Relaxed structures from a DFT study of these cases:
- an O vacancy near the interface of amorphous SiO2 on amorphous InGaZnO4 (model 2)
- an O vacancy with added H near the interface of amorphous SiO2 on amorphous InGaZnO4 (model 2)

They can include metastable forms and reference structures, such as a clean host or a free molecule. Learned potentials proposed many of the starting structures, and made any amorphous part.

A periodic cell (Ga20HIn20O149Si35Zn20, charge -1), relaxed in r2SCAN:
245
Lattice="11 0 0 0 11 0 0 0 26.7144" pbc="T T T"
O 7.002 1.557 0.131
In 8.392 5.951 0.13
In 0.015 9.09 0.084
Zn 9.013 1.2 0.206
O 3.505 9.122 0.171
O 7.22 4.076 0.508
Zn 10.675 3.599 0.593
O 6.681 7.083 0.754
O 6.793 9.678 0.957
O 9.748 10.59 0.977
Ga 2.555 10.601 1.104
O 9.708 7.815 1.244
Zn 2.66 7.63 1.259
Zn 6.054 0.47 1.395
Zn 2.321 2.604 1.701
O 3.927 6.27 1.657
O 4.227 0.116 1.806
O 9.506 2.46 1.757
O 1.422 9.253 1.801
O 0.984 4.117 1.992
O 1.599 0.911 2.142
O 9.042 5.365 2.085
In 8.479 9.236 2.252
Zn 10.536 0.769 2.42
Zn 10.662 6.576 2.363
In 7.834 3.463 2.529
In 5.674 6.697 2.575
O 3.561 3.38 2.868
O 1.451 6.877 2.894
O 6.525 1.884 3.141
In 2.791 5.267 3.148
O 7.436 7.65 3.445
Ga 4.489 10.254 3.442
O 8.876 10.83 3.509
O 6.684 5.063 3.592
Ga 1.574 8.618 3.62
O 3.481 8.744 3.665
O 6.293 10.188 3.738
In 10.995 3.639 3.763
Ga 8.435 5.992 3.829
Zn 4.753 2.371 3.95
O 0.09 1.661 4.207
Zn 1.854 0.856 4.254
Ga 7.291 0.659 4.399
O 9.061 4.088 4.356
O 4.374 6.261 4.401
O 10.019 6.761 4.39
O 3.798 0.632 4.465
O 0.852 10.04 4.591
O 1.507 4.653 5.015
Zn 10.025 0.128 5.111
Zn 6.821 8.682 5.09
Ga 5.667 5.135 5.28
Ga 3.65 7.71 5.441
O 4.521 3.614 5.532
O 1.736 7.793 5.503
O 8.56 1.382 5.574
O 4.962 9.009 5.928
Ga 2.711 3.606 6.064
In 0.201 6.338 6.075
O 6.585 6.741 6.074
O 8.221 9.608 6.081
O 6.114 0.974 6.151
O 2.272 1.797 6.223
In 8.964 3.27 6.362
O 6.973 4.237 6.367
Ga 1.014 9.495 6.432
In 4.244 0.06 6.467
O 10.896 10.982 6.903
O 3.905 6.686 7.039
O 9.478 5.331 7.084
Zn 7.801 0.406 7.23
Zn 6.067 2.692 7.194
O 2.619 9.875 7.221
Ga 7.66 5.812 7.283
Ga 0.807 1.503 7.37
O 10.814 3.04 7.356
O 10.803 8.311 7.384
Zn 5.515 7.747 7.454
Ga 8.998 8.852 7.53
O 2.737 4.099 7.824
O 7.988 2.268 8.063
O 1.005 6.098 8.164
Ga 2.897 5.906 8.334
O 8.14 7.426 8.322
O 4.33 0.604 8.524
Zn 10.87 4.531 8.604
Zn 3.26 2.495 8.804
O 8.348 10.15 8.758
O 5.311 3.067 8.916
O 1.562 1.464 9.048
O 7.076 5.292 9.03
O 5.371 8.766 8.998
In 3.474 9.686 9.122
Ga 0.589 7.796 9.169
O 2.497 7.751 9.592
Ga 8.531 2.705 9.743
Ga 5.545 4.637 9.838
Ga 8.643 6.168 9.771
O 4.001 5.677 9.851
O 0.462 9.56 9.933
Zn 9.835 10.597 9.957
O 9.416 4.385 10.064
O 9.864 1.524 10.249
O 10.258 7.072 10.205
In 7.038 8.999 10.176
In 5.178 1.269 10.347
Ga 0.634 1.99 10.526
O 3.616 2.625 10.773
O 7.199 2.061 10.921
O 0.96 3.773 10.975
O 3.458 10.574 11.035
Ga 3.529 7.088 11.129
O 7.814 7.173 11.117
O 6.072 10.566 11.342
Ga 2.719 3.928 11.622
O 8.783 9.779 11.551
O 5.852 4.768 11.709
In 1.523 10.011 11.661
O 5.147 7.869 11.787
O 0.907 0.974 12.016
Zn 10.417 4.516 12.054
In 9.65 7.893 12.177
In 7.71 0.446 12.29
O 2.883 5.688 12.289
O 2.639 8.286 12.39
Zn 6.729 3.3 12.461
In 6.505 6.535 12.614
In 4.446 9.691 12.7
O 8.586 3.613 12.919
O 10.714 6.228 12.856
Zn 1.408 6.949 13.21
O 0.267 9.048 13.302
O 2.973 3.297 13.366
O 6.303 1.747 13.505
In 1.548 1.792 13.807
O 10.857 3.069 13.799
O 8.129 7.409 13.754
O 2.346 10.65 13.854
O 9.056 1.034 13.971
Si 9.323 2.775 14.074
In 3.528 5.037 14.262
O 5.583 10.424 14.29
O 5.346 6.189 14.414
Si 1.107 9.815 14.476
Si 5.702 0.948 14.796
O 2.227 6.425 15.147
O 8.807 9.551 15.052
O 0.119 10.949 15.108
Si 8.203 8.043 15.229
Si 9.52 10.978 15.201
O 4.282 1.519 15.329
O 8.652 3.022 15.54
O 1.814 2.407 15.726
Si 5.371 7.198 15.714
O 4.093 8.185 15.655
O 1.506 8.859 15.701
O 6.695 8.084 15.828
O 6.706 1.24 16.067
Si 2.578 7.724 16.064
Si 3.3 2.417 16.224
O 3.995 3.984 16.205
O 9.077 7.179 16.287
O 9.155 0.663 16.605
Si 8.093 1.892 16.583
O 5.226 6.207 16.985
Si 4.732 4.754 17.474
O 2.563 7.576 17.666
O 3.266 2.031 17.782
Si 8.884 6.656 17.822
O 8.228 5.174 17.902
O 5.966 3.881 17.976
O 8.088 2.521 18.06
O 0.802 0.911 18.483
O 10.348 6.581 18.5
H 8.011 7.595 18.542
Si 7.472 3.92 18.577
O 3.683 4.922 18.664
Si 2.082 1.891 18.867
Si 2.668 8.032 19.213
O 1.477 3.322 19.32
O 3.05 9.586 19.439
O 9.915 9.884 19.391
Si 10.906 0.178 19.639
O 1.274 7.66 19.915
Si 10.945 6.768 19.992
O 3.786 7.169 19.982
O 2.926 1.196 20.068
Si 3.894 5.574 20.141
O 7.491 3.961 20.189
O 9.977 1.292 20.388
O 0.229 5.295 20.617
Si 2.61 10.692 20.558
Si 1.363 4.134 20.721
O 5.374 5.347 20.661
O 1.014 10.597 20.677
Si 9.389 9.182 20.808
O 9.904 7.654 20.864
O 2.765 4.888 21.062
O 7.786 9.218 21.091
Si 6.558 4.549 21.39
Si 9.402 0.824 21.844
O 1.085 3.006 21.837
O 7.779 0.731 21.921
O 9.885 10.243 21.974
O 3.252 10.496 21.991
O 5.867 3.363 22.232
O 7.364 5.586 22.291
Si 7.285 10.202 22.314
O 5.704 9.996 22.402
O 10.015 1.805 22.957
Si 4.42 10.713 23.063
Si 0.487 2.443 23.222
O 4.856 1.233 23.352
O 9.645 5.198 23.425
O 8.708 7.592 23.411
Si 5.304 2.753 23.605
Si 8.255 6.038 23.566
O 7.906 9.979 23.798
O 1.364 1.337 24.024
O 3.95 3.486 24.164
O 0.501 3.654 24.263
O 0.969 6.16 24.269
Si 8.862 8.829 24.449
O 3.873 10.06 24.418
Si 10.795 5.068 24.529
O 6.471 2.934 24.722
O 3.257 7.471 24.798
O 10.341 9.236 24.856
O 7.558 5.766 24.962
Si 2.092 6.499 25.386
Si 4.007 8.789 25.401
O 5.596 8.504 25.463
Si 1.208 1.36 25.659
Si 3.466 3.629 25.706
O 8.143 8.376 25.846
O 2.771 5.073 25.891
O 10.237 5.058 26.066
O 10.776 1.917 26.172
O 2.375 2.472 26.23
O 1.556 10.906 26.251
Si 6.381 3.007 26.35
O 4.769 3.267 26.634
O 1.325 7.254 26.584
Si 6.715 8.459 26.601

A periodic cell (Ga20HIn20O149Si35Zn20, charge +3), relaxed in r2SCAN:
245
Lattice="11 0 0 0 11 0 0 0 26.7144" pbc="T T T"
O 4.704 3.207 0.001
In 8.307 5.788 0.02
In 10.967 9.045 0.051
Zn 8.969 1.193 0.247
O 6.927 1.462 0.194
O 3.515 9.075 0.211
O 7.2 3.96 0.514
Zn 10.686 3.565 0.593
O 6.609 6.889 0.709
O 6.767 9.487 0.883
O 9.709 10.57 0.948
Zn 5.822 0.146 0.952
Ga 2.499 10.533 1.152
Zn 2.625 7.584 1.271
O 9.716 7.846 1.291
Zn 2.342 2.551 1.741
O 3.893 6.226 1.695
O 4.174 0.112 1.827
O 9.531 2.457 1.83
O 1.405 9.193 1.859
O 1.004 4.098 1.993
O 9.005 5.372 2.05
O 1.566 0.867 2.213
In 8.468 9.245 2.212
Zn 10.668 6.575 2.323
Zn 10.532 0.726 2.425
In 7.835 3.491 2.546
In 5.66 6.661 2.572
O 1.436 6.84 2.972
O 3.406 3.294 3.114
In 2.766 5.243 3.176
O 6.558 2.077 3.4
O 7.4 7.679 3.391
Ga 4.511 10.315 3.486
O 8.91 10.855 3.465
In 10.987 3.554 3.7
O 6.704 5.101 3.651
Ga 1.595 8.597 3.661
O 3.507 8.79 3.741
Ga 8.436 6.049 3.78
O 6.314 10.246 3.772
Zn 4.78 2.407 4.097
Ga 7.381 0.698 4.318
Zn 1.868 0.866 4.289
O 0.091 1.637 4.343
O 9.105 4.104 4.337
O 4.381 6.255 4.417
O 10 6.804 4.39
O 3.809 0.639 4.575
O 0.857 10.016 4.666
Zn 6.865 8.697 5.046
Zn 10.024 0.007 5.137
O 1.417 4.632 5.123
Ga 5.674 5.172 5.336
Ga 3.714 7.72 5.449
O 1.796 7.766 5.55
O 8.597 1.34 5.613
O 4.501 3.669 5.688
O 8.387 9.547 5.924
In 0.207 6.32 6.04
O 5.043 9.001 5.981
Ga 2.695 3.643 6.11
O 6.659 6.773 6.092
O 6.124 1.001 6.332
O 2.208 1.863 6.28
In 8.916 3.299 6.268
O 6.946 4.239 6.428
Ga 1.095 9.458 6.464
In 4.329 0.009 6.55
O 9.515 5.296 6.996
O 4.058 6.64 7.03
O 10.915 10.924 7.036
Zn 7.813 0.419 7.225
Ga 7.736 5.822 7.261
O 2.697 9.829 7.263
Ga 0.793 1.477 7.384
Zn 6.084 2.702 7.353
O 10.892 8.29 7.419
Ga 9.087 8.815 7.4
Zn 5.609 7.779 7.493
O 10.646 2.943 7.805
O 2.663 4.058 7.958
O 7.994 2.316 8.062
O 1.18 6.16 8.125
O 8.251 7.452 8.322
Ga 3.07 5.952 8.36
O 8.501 10.173 8.587
O 4.33 0.571 8.662
Zn 0.66 4.388 8.697
Zn 3.357 2.385 8.825
O 1.594 1.373 9.038
O 7.223 5.29 9.018
O 5.474 8.752 9.09
O 5.434 2.925 9.191
Ga 9.218 2.878 9.218
Ga 0.762 7.776 9.171
In 3.515 9.659 9.186
Zn 10.219 10.531 9.495
O 2.705 7.666 9.626
Ga 8.811 6.189 9.727
O 4.161 5.591 9.846
Ga 5.743 4.604 9.854
O 0.884 9.58 9.883
O 9.581 4.46 10.113
In 7.279 9.037 10.061
O 9.86 1.445 10.204
O 10.447 7.059 10.206
Ga 0.696 1.954 10.477
In 5.069 1.165 10.678
O 1.101 3.8 10.713
O 3.426 2.449 10.839
Ga 3.751 7.018 11.139
O 7.965 7.151 11.105
O 9.197 9.648 11.108
O 6.631 10.84 11.141
O 3.717 10.496 11.182
Ga 2.809 3.933 11.599
O 5.929 4.667 11.689
Zn 10.715 4.792 11.778
In 1.694 10.065 11.794
O 5.369 7.689 11.879
In 8.511 0.392 11.974
O 0.711 0.926 11.954
O 2.977 5.678 12.234
In 9.758 7.932 12.156
O 2.833 8.312 12.424
O 8.302 2.293 12.659
Zn 6.586 3.259 12.738
In 6.838 6.281 12.675
O 10.876 6.331 12.845
In 4.685 9.438 12.753
O 5.375 1.831 13.003
O 10.583 3.406 13.335
Zn 1.491 7.16 13.294
O 2.643 3.423 13.429
O 0.396 9.063 13.368
O 8.01 4.581 13.586
In 1.182 1.966 13.652
Si 9.011 3.311 13.749
O 8.262 7.501 13.738
O 8.643 10.587 13.842
O 2.103 10.975 13.894
In 3.492 5.123 14.233
O 5.409 10.499 14.275
O 5.389 6.072 14.394
Si 5.354 1.088 14.451
Si 1.038 9.978 14.584
O 2.273 6.58 15.117
O 3.989 1.522 15.271
O 8.944 2.734 15.288
Si 8.378 7.67 15.317
Si 9.296 10.459 15.267
O 10.886 10.921 15.251
O 6.526 1.715 15.417
O 4.282 8.153 15.627
O 1.492 2.412 15.731
Si 5.452 7.034 15.724
O 1.74 9.07 15.713
O 9.271 8.91 15.785
O 6.882 7.718 15.945
O 9.1 6.378 16.091
Si 2.726 7.851 16.053
Si 7.946 1.805 16.187
Si 3.106 2.417 16.209
O 3.692 3.983 16.194
H 0.903 1.907 16.32
O 8.591 0.351 16.406
O 5.127 6.06 16.971
Si 4.527 4.67 17.484
Si 9.131 5.882 17.569
O 2.68 7.608 17.636
O 2.984 1.982 17.721
O 7.889 2.403 17.699
O 5.703 3.675 17.904
O 7.992 4.965 18.075
O 0.632 0.924 18.486
Si 7.187 3.577 18.524
O 10.288 6.317 18.5
O 3.522 4.884 18.69
Si 1.932 1.846 18.945
Si 2.655 7.98 19.213
O 1.371 3.29 19.384
O 9.789 9.845 19.373
O 3.013 9.523 19.486
Si 10.771 0.129 19.656
O 1.185 7.584 19.748
Si 10.903 6.682 20.019
O 3.697 7.087 20.05
O 2.846 1.132 20.056
O 7.235 3.526 20.12
Si 3.831 5.492 20.184
O 9.866 1.228 20.448
O 5.344 5.211 20.58
O 0.928 10.536 20.625
Si 2.528 10.628 20.58
O 0.203 5.255 20.698
O 9.798 7.582 20.747
Si 1.317 4.067 20.818
Si 9.28 9.12 20.785
O 2.737 4.787 21.134
O 7.687 9.139 21.088
Si 6.466 4.332 21.341
Si 9.332 0.72 21.916
O 1.027 2.91 21.89
O 7.714 0.622 22.027
O 9.82 10.132 21.968
O 3.13 10.457 22.029
O 7.436 5.325 22.125
O 5.709 3.279 22.276
Si 7.188 10.086 22.347
O 5.601 9.925 22.413
O 9.985 1.678 23.026
Si 4.32 10.632 23.089
Si 0.448 2.336 23.285
O 8.663 7.399 23.333
O 4.739 1.145 23.41
O 9.654 5.037 23.386
Si 8.229 5.83 23.461
Si 5.19 2.659 23.658
O 7.814 9.761 23.809
O 1.336 1.239 24.091
O 3.857 3.411 24.236
O 0.501 3.555 24.321
O 0.926 6.079 24.301
Si 8.811 8.615 24.401
O 3.794 9.961 24.445
Si 10.77 4.967 24.527
O 6.367 2.805 24.769
O 7.491 5.541 24.835
O 10.273 9.064 24.827
O 3.197 7.374 24.859
Si 2.025 6.416 25.439
O 5.548 8.386 25.433
Si 3.959 8.694 25.421
Si 1.161 1.284 25.718
Si 3.396 3.561 25.776
O 8.112 8.087 25.801
O 2.683 4.991 25.983
O 10.184 4.982 26.058
O 10.738 1.866 26.226
O 2.335 2.377 26.322
O 1.484 10.82 26.317
Si 6.302 2.91 26.388
Si 6.681 8.248 26.541
O 1.265 7.193 26.635

A periodic cell (Ga20HIn20O149Si35Zn20, charge +3), relaxed in r2SCAN:
245
Lattice="11 0 0 0 11 0 0 0 26.7144" pbc="T T T"
O 4.67 3.21 0.027
In 10.927 9.041 0.021
In 8.292 5.856 0.065
O 3.421 9.124 0.066
Zn 8.954 1.21 0.245
O 6.922 1.512 0.226
Zn 10.676 3.588 0.597
O 7.16 4.01 0.577
O 6.509 6.921 0.689
Zn 5.789 0.184 0.901
O 6.693 9.504 0.885
O 9.668 10.569 0.945
Ga 2.468 10.525 1.111
Zn 2.63 7.597 1.206
O 9.669 7.841 1.263
Zn 2.341 2.531 1.745
O 3.857 6.249 1.724
O 4.152 0.077 1.797
O 9.552 2.461 1.87
O 1.429 9.162 1.851
O 1.016 4.077 1.995
O 9.01 5.381 2.065
O 1.544 0.848 2.208
In 8.415 9.257 2.191
Zn 10.645 6.619 2.335
Zn 10.517 0.697 2.419
In 7.834 3.484 2.564
In 5.637 6.663 2.585
O 1.404 6.819 3.004
O 3.406 3.277 3.124
In 2.74 5.226 3.179
O 6.575 2.063 3.436
O 7.389 7.673 3.38
Ga 4.526 10.284 3.446
O 8.921 10.834 3.487
O 6.704 5.096 3.65
In 10.972 3.51 3.676
Ga 1.654 8.568 3.653
O 3.559 8.746 3.747
Ga 8.432 6.047 3.789
O 6.323 10.228 3.78
Zn 4.785 2.386 4.082
Zn 1.881 0.821 4.268
O 9.114 4.092 4.345
Ga 7.382 0.677 4.362
O 0.132 1.622 4.397
O 9.975 6.829 4.409
O 3.815 0.606 4.549
O 4.384 6.204 4.465
O 0.909 9.972 4.666
O 1.446 4.594 5.119
Zn 6.892 8.679 5.051
Zn 10.056 10.992 5.14
Ga 5.716 5.139 5.343
Ga 3.755 7.662 5.507
O 8.623 1.316 5.643
O 1.852 7.721 5.568
O 4.548 3.62 5.718
In 0.249 6.306 5.992
O 5.078 8.94 6.006
O 8.375 9.555 5.968
Ga 2.721 3.61 6.117
O 6.72 6.746 6.077
O 6.151 0.944 6.311
In 8.961 3.258 6.281
O 2.281 1.819 6.365
O 7.012 4.215 6.418
Ga 1.143 9.422 6.47
In 4.343 10.946 6.505
O 9.607 5.25 6.963
O 10.961 10.883 7.01
O 4.131 6.593 7.142
Ga 7.842 5.82 7.22
Zn 7.837 0.398 7.253
Zn 6.074 2.685 7.258
O 2.746 9.749 7.281
Ga 0.813 1.435 7.412
O 10.935 8.261 7.417
Ga 9.154 8.838 7.414
Zn 5.711 7.737 7.521
O 10.621 2.858 7.787
O 2.647 4.036 7.958
O 7.975 2.272 8.147
O 1.201 6.152 8.139
O 8.367 7.431 8.303
Ga 3.07 5.881 8.414
O 4.302 0.519 8.591
Zn 0.483 4.434 8.624
O 8.595 10.182 8.622
Zn 3.287 2.308 8.758
O 7.207 5.372 8.942
O 1.541 1.373 9.105
O 5.35 2.922 9.078
O 5.601 8.803 9.063
Ga 0.762 7.736 9.177
In 3.607 9.562 9.19
Ga 9.251 2.812 9.263
Zn 10.253 10.568 9.599
O 2.763 7.59 9.651
Ga 5.842 4.54 9.802
Ga 8.77 6.225 9.771
O 0.899 9.537 9.847
O 9.686 4.503 9.926
O 4.064 5.349 10.029
In 7.351 9.117 10.125
O 10.513 6.983 10.31
In 5.177 1.101 10.427
O 9.959 1.508 10.409
Ga 0.816 2.057 10.627
O 1.246 3.897 10.702
O 3.47 2.338 10.9
O 6.789 0.011 11.035
O 7.969 7.223 11.147
O 9.237 9.74 11.187
O 3.823 10.459 11.178
Ga 3.129 4.184 11.284
Ga 3.624 7.046 11.287
O 6.408 4.585 11.501
Zn 10.95 5.179 11.485
In 1.695 10.055 11.721
O 5.292 7.677 11.888
In 8.556 0.555 12.076
O 1.197 1.077 12.081
O 2.629 5.763 12.271
In 9.704 8.046 12.307
O 2.784 8.33 12.441
In 6.733 6.269 12.733
O 7.992 2.378 12.825
Zn 6.058 3.241 12.889
O 4.135 3.785 12.865
In 4.556 9.399 12.938
In 3.006 1.732 13.014
O 10.822 6.416 12.953
O 5.151 1.444 13.304
O 9.933 4.092 13.327
O 0.469 9.161 13.317
Zn 1.474 7.196 13.432
H 10.197 4.996 13.634
O 8.237 7.445 13.8
O 8.797 10.599 13.842
O 2.527 10.712 13.825
Si 8.528 3.481 13.91
O 7.302 4.538 13.991
In 3.456 5.075 14.275
O 5.235 6.357 14.396
Si 1.231 10.013 14.54
O 5.513 10.194 14.516
O 2.32 2.97 14.581
Si 5.388 0.77 14.802
O 2.278 6.537 15.196
O 0.093 10.934 15.196
Si 9.521 10.48 15.25
O 8.794 2.842 15.394
Si 8.368 7.717 15.377
O 6.609 1.448 15.613
O 4.067 1.251 15.671
O 9.378 8.91 15.725
O 1.75 9.009 15.686
Si 5.459 7.103 15.829
Si 3.1 2.519 15.92
O 6.881 7.846 15.994
O 4.235 8.147 16.004
O 4.019 3.911 16.163
O 9.038 6.403 16.179
Si 2.662 7.795 16.197
Si 8.043 1.729 16.319
O 8.858 0.359 16.421
O 5.364 5.997 17.011
O 2.122 2.287 17.134
Si 4.732 4.601 17.479
Si 9.203 5.869 17.636
O 2.39 7.545 17.755
O 7.984 2.238 17.865
O 5.872 3.624 18.007
O 8.223 4.807 18.182
O 0.276 0.895 18.369
O 10.343 6.414 18.537
Si 1.562 1.883 18.576
Si 7.338 3.476 18.642
O 3.609 4.786 18.597
O 1.112 3.257 19.304
Si 2.573 7.933 19.324
O 2.729 1.113 19.409
O 9.733 9.771 19.429
Si 10.633 0.124 19.644
O 2.988 9.466 19.563
O 3.674 6.982 20.011
O 1.161 7.581 20.024
Si 3.802 5.381 20.109
Si 10.862 6.666 20.118
O 7.31 3.486 20.241
Si 2.5 10.802 20.355
O 9.719 1.191 20.468
O 5.287 5.085 20.605
O 0.907 10.692 20.564
Si 1.207 3.988 20.744
O 0.11 5.204 20.741
O 9.708 7.527 20.824
Si 9.22 9.074 20.838
O 2.656 4.673 20.992
O 7.623 9.112 21.117
Si 6.422 4.258 21.394
O 0.98 2.837 21.848
O 3.206 10.996 21.779
Si 9.257 0.686 21.946
O 9.773 10.102 22.005
O 7.641 0.601 22.067
O 7.297 5.3 22.228
O 5.681 3.154 22.297
O 5.5 9.942 22.325
Si 7.091 10.072 22.342
O 9.931 1.647 23.045
Si 4.239 10.704 22.979
Si 0.4 2.308 23.255
O 9.567 5.028 23.41
O 8.581 7.388 23.362
Si 8.146 5.823 23.513
O 4.795 1.062 23.654
Si 5.191 2.616 23.72
O 7.694 9.741 23.815
O 1.293 1.232 24.09
O 3.572 9.815 24.149
O 3.841 3.38 24.251
O 0.447 3.543 24.278
O 0.871 6.06 24.296
Si 8.721 8.623 24.402
Si 10.711 4.948 24.518
O 6.369 2.876 24.811
O 3.186 7.295 24.844
O 10.184 9.08 24.822
O 7.445 5.563 24.915
Si 3.87 8.703 25.282
Si 1.982 6.382 25.424
O 5.48 8.496 25.381
Si 1.109 1.29 25.709
Si 3.364 3.54 25.782
O 8.033 8.118 25.818
O 2.623 4.957 25.989
O 10.147 4.976 26.061
O 10.698 1.891 26.229
O 2.309 2.348 26.327
O 1.393 10.822 26.317
Si 6.284 2.963 26.427
Si 6.582 8.281 26.518
O 1.237 7.188 26.616

A periodic cell (Ga20HIn20O149Si35Zn20, charge +3), relaxed in r2SCAN:
245
Lattice="11 0 0 0 11 0 0 0 26.7144" pbc="T T T"
O 4.699 3.157 0.014
In 8.296 5.732 0.031
In 10.973 8.947 0.033
Zn 8.905 1.136 0.166
O 6.886 1.392 0.163
O 3.5 9.036 0.215
O 7.21 3.888 0.528
Zn 10.624 3.505 0.68
O 6.611 6.847 0.728
O 9.628 10.468 0.82
Zn 5.772 0.09 0.94
O 6.728 9.433 0.909
Ga 2.493 10.481 1.179
Zn 2.662 7.523 1.297
O 9.763 7.771 1.318
Zn 2.304 2.547 1.745
O 3.936 6.172 1.749
O 9.494 2.311 1.836
O 4.133 0.092 1.862
O 1.395 9.175 1.897
O 9.005 5.311 2.047
O 0.924 4.022 2.099
Zn 10.507 0.581 2.21
In 8.477 9.167 2.179
O 1.45 0.877 2.307
Zn 10.733 6.464 2.314
In 7.876 3.456 2.56
In 5.697 6.641 2.614
O 1.503 6.797 2.963
O 3.393 3.244 3.113
In 2.839 5.22 3.28
O 6.569 2.042 3.372
O 7.445 7.654 3.397
O 9.037 10.817 3.401
Ga 4.542 10.301 3.531
O 6.764 5.082 3.702
Ga 1.635 8.54 3.69
Ga 8.486 6.018 3.777
O 3.539 8.781 3.777
O 6.364 10.239 3.766
In 0.117 3.443 3.898
Zn 4.796 2.383 4.112
Ga 7.485 0.673 4.192
Zn 1.862 0.737 4.262
O 9.171 3.984 4.324
O 10.082 6.703 4.353
O 4.429 6.28 4.482
O 3.799 0.621 4.598
O 0.871 9.976 4.685
O 0.376 1.76 5.071
Zn 6.899 8.67 5.066
O 1.518 4.622 5.189
Zn 9.99 10.84 5.187
Ga 5.735 5.178 5.379
Ga 3.763 7.732 5.543
O 8.585 1.267 5.576
O 4.553 3.707 5.609
O 1.835 7.73 5.555
O 8.521 9.436 5.824
O 5.108 9.017 6.007
In 0.221 6.316 6.08
O 6.693 6.777 6.106
Ga 2.82 3.666 6.183
In 8.892 3.273 6.27
O 6.072 1.081 6.503
O 6.944 4.233 6.529
Ga 1.149 9.417 6.501
In 4.311 0.039 6.612
O 2.566 1.866 6.641
O 9.504 5.3 6.94
Ga 0.755 1.549 7.092
O 10.958 10.868 7.057
Zn 7.77 0.467 7.245
O 4.112 6.665 7.158
Ga 7.756 5.833 7.299
O 2.772 9.711 7.277
O 10.916 8.252 7.407
Ga 9.126 8.82 7.394
Zn 6.129 2.716 7.587
Zn 5.695 7.797 7.554
O 10.659 2.998 7.721
O 2.741 4.112 8.001
O 8.075 2.339 8.074
O 1.198 6.176 8.149
O 8.3 7.46 8.305
Ga 3.094 5.967 8.476
O 8.595 10.239 8.499
Zn 0.745 4.356 8.605
O 4.292 0.507 8.739
Zn 3.165 2.158 8.663
O 1.315 1.245 8.933
O 7.06 5.467 9.056
O 5.556 8.789 9.136
Ga 9.306 2.929 9.23
Ga 0.72 7.744 9.192
Zn 10.463 10.772 9.213
In 3.557 9.582 9.252
O 5.536 2.898 9.441
O 2.746 7.589 9.686
Ga 8.716 6.282 9.793
O 0.938 9.537 9.804
Ga 5.74 4.62 9.975
O 9.435 4.537 10.121
O 3.989 5.365 10.111
In 7.341 9.303 10.059
O 9.947 1.55 10.261
O 10.428 7.055 10.285
Ga 0.941 2.014 10.516
O 1.084 3.924 10.582
In 4.95 1.143 10.732
O 3.133 2.362 10.664
O 6.799 0.169 10.932
O 9.265 9.772 11.038
O 7.872 7.324 11.113
Ga 3.578 7.072 11.326
O 3.682 10.421 11.262
Ga 2.876 4.067 11.363
Zn 10.731 4.9 11.64
In 1.573 10.053 11.742
In 8.665 0.622 11.83
O 6.021 4.754 11.815
O 0.789 0.974 12.002
O 5.131 7.797 12.073
In 9.674 8.082 12.16
O 2.711 5.744 12.316
O 2.584 8.295 12.486
Zn 6.489 3.152 12.603
O 8.271 2.537 12.676
In 6.688 6.523 12.678
O 5.314 1.754 12.95
O 10.624 6.342 12.91
O 2.912 3.37 13.143
In 4.26 9.464 13.13
O 10.717 3.394 13.208
O 0.264 9.086 13.344
Zn 1.313 7.051 13.378
O 8.561 4.953 13.524
H 9.32 5.619 13.52
In 1.371 2.005 13.675
Si 9.187 3.424 13.697
O 8.716 10.838 13.717
O 8.158 7.635 13.752
O 2.243 10.74 13.858
In 3.43 5.027 14.225
O 5.468 10.518 14.33
O 5.354 6.061 14.416
Si 5.365 1.111 14.463
Si 1.017 9.929 14.549
O 8.938 2.978 15.243
O 2.182 6.471 15.152
Si 9.336 10.641 15.152
O 10.95 10.983 15.153
O 4.025 1.54 15.287
O 6.575 1.849 15.305
Si 8.247 7.864 15.332
O 1.594 2.657 15.546
O 4.129 8.145 15.519
Si 5.359 7.075 15.706
O 1.56 8.941 15.702
O 9.159 9.111 15.708
O 6.736 7.872 15.914
Si 7.982 1.976 16.11
Si 3.046 2.466 16.146
O 8.983 6.596 16.141
Si 2.602 7.774 16.055
O 3.784 4.008 16.167
O 8.669 0.547 16.298
O 5.069 6.156 16.996
Si 4.526 4.714 17.467
O 7.911 2.53 17.637
Si 9.111 6.001 17.577
O 2.646 7.6 17.643
O 2.941 2.01 17.664
O 5.732 3.775 17.914
O 7.997 5.074 18.118
O 0.589 0.861 18.485
Si 7.21 3.66 18.518
O 10.325 6.368 18.466
O 3.506 4.873 18.675
Si 1.876 1.825 18.854
Si 2.649 7.962 19.229
O 1.308 3.252 19.361
O 9.777 9.802 19.398
O 3.013 9.502 19.5
Si 10.763 0.093 19.666
O 1.192 7.563 19.796
O 2.804 1.125 19.982
Si 10.902 6.66 20.018
O 3.699 7.059 20.046
O 7.247 3.54 20.114
Si 3.804 5.459 20.174
O 9.849 1.181 20.473
O 5.306 5.168 20.613
O 0.92 10.506 20.648
Si 2.517 10.642 20.555
O 0.166 5.218 20.678
Si 1.281 4.022 20.787
O 9.783 7.538 20.759
Si 9.273 9.078 20.804
O 2.696 4.756 21.109
O 7.679 9.096 21.113
Si 6.444 4.292 21.345
Si 9.328 0.671 21.936
O 1.008 2.887 21.896
O 9.81 10.081 21.998
O 3.146 10.518 22.005
O 7.709 0.58 22.062
O 7.402 5.274 22.162
O 5.703 3.209 22.269
O 5.595 9.879 22.44
Si 7.182 10.043 22.369
O 9.987 1.623 23.052
Si 4.313 10.602 23.093
Si 0.448 2.295 23.286
O 9.626 4.979 23.437
O 8.638 7.346 23.351
O 4.766 1.09 23.492
Si 8.203 5.78 23.486
Si 5.194 2.62 23.667
O 7.81 9.716 23.836
O 1.335 1.202 24.115
O 3.851 3.363 24.25
O 0.496 3.501 24.343
O 0.901 6.027 24.348
Si 8.804 8.563 24.41
O 3.752 9.895 24.423
Si 10.753 4.903 24.564
O 6.372 2.807 24.773
O 10.285 8.973 24.817
O 7.462 5.513 24.866
O 3.187 7.318 24.878
O 5.533 8.346 25.444
Si 3.942 8.65 25.419
Si 2.021 6.359 25.462
Si 1.145 1.26 25.735
Si 3.395 3.515 25.789
O 8.111 8.061 25.829
O 2.685 4.943 26.012
O 10.177 4.909 26.102
O 10.718 1.821 26.256
O 2.32 2.345 26.36
Si 6.293 2.866 26.391
O 1.468 10.809 26.375
Si 6.667 8.201 26.551
O 1.284 7.137 26.675
